Relaxed surfaces of RbZr2N3 (P-3m1)

Miller indices refer to the conventional cell with roughly a = 3.3 Å, c = 9.4 Å. A slab's termination, or an adsorbate's site, needn't be the most stable one. Unless it was free, the lattice is the bulk crystal's, which may come from another functional.

A (0001) slab (12 N, 4 Rb and 8 Zr atoms), relaxed in r2SCAN:
24
Lattice="3.3094 0 0 0 5.732 0 0 0 34.6753" pbc="T T F"
Rb 0 5.645 8.208
N 1.655 0.926 10.239
N 0 3.853 10.297
Zr 0 1.932 11.161
Zr 1.655 4.764 11.26
N 1.655 2.858 12.634
N 0 0.007 12.663
Zr 1.655 0.959 14.059
Zr 0 3.82 14.08
N 0 1.914 15.036
N 1.655 4.774 15.036
Rb 0 0.002 17.334
Rb 1.655 2.864 17.342
N 1.655 0.952 19.639
N 0 3.824 19.639
Zr 0 1.907 20.616
Zr 1.655 4.779 20.595
N 0 0.008 22.041
N 1.655 2.859 22.012
Zr 0 3.834 23.415
Zr 1.655 0.934 23.515
N 0 1.94 24.436
N 1.655 4.745 24.379
Rb 1.655 2.953 26.468

A (0001) slab (6 N, 2 Rb and 4 Zr atoms), relaxed in r2SCAN with the first 5 atoms held:
12
Lattice="3.3094 0 0 -1.6547 2.866 0 0 0 32.3733" pbc="T T F"
N 0 0 12.644
Zr 1.655 0.955 14.072
N 0 1.911 15.036
Rb 0 0 17.338
N 1.655 0.955 19.64
Rb 0 0 8.114
N 1.655 0.955 10.224
Zr 0 1.911 11.255
Zr 0 1.911 20.654
N 0 0 21.971
Zr 1.655 0.955 23.536
N 0 1.911 24.291
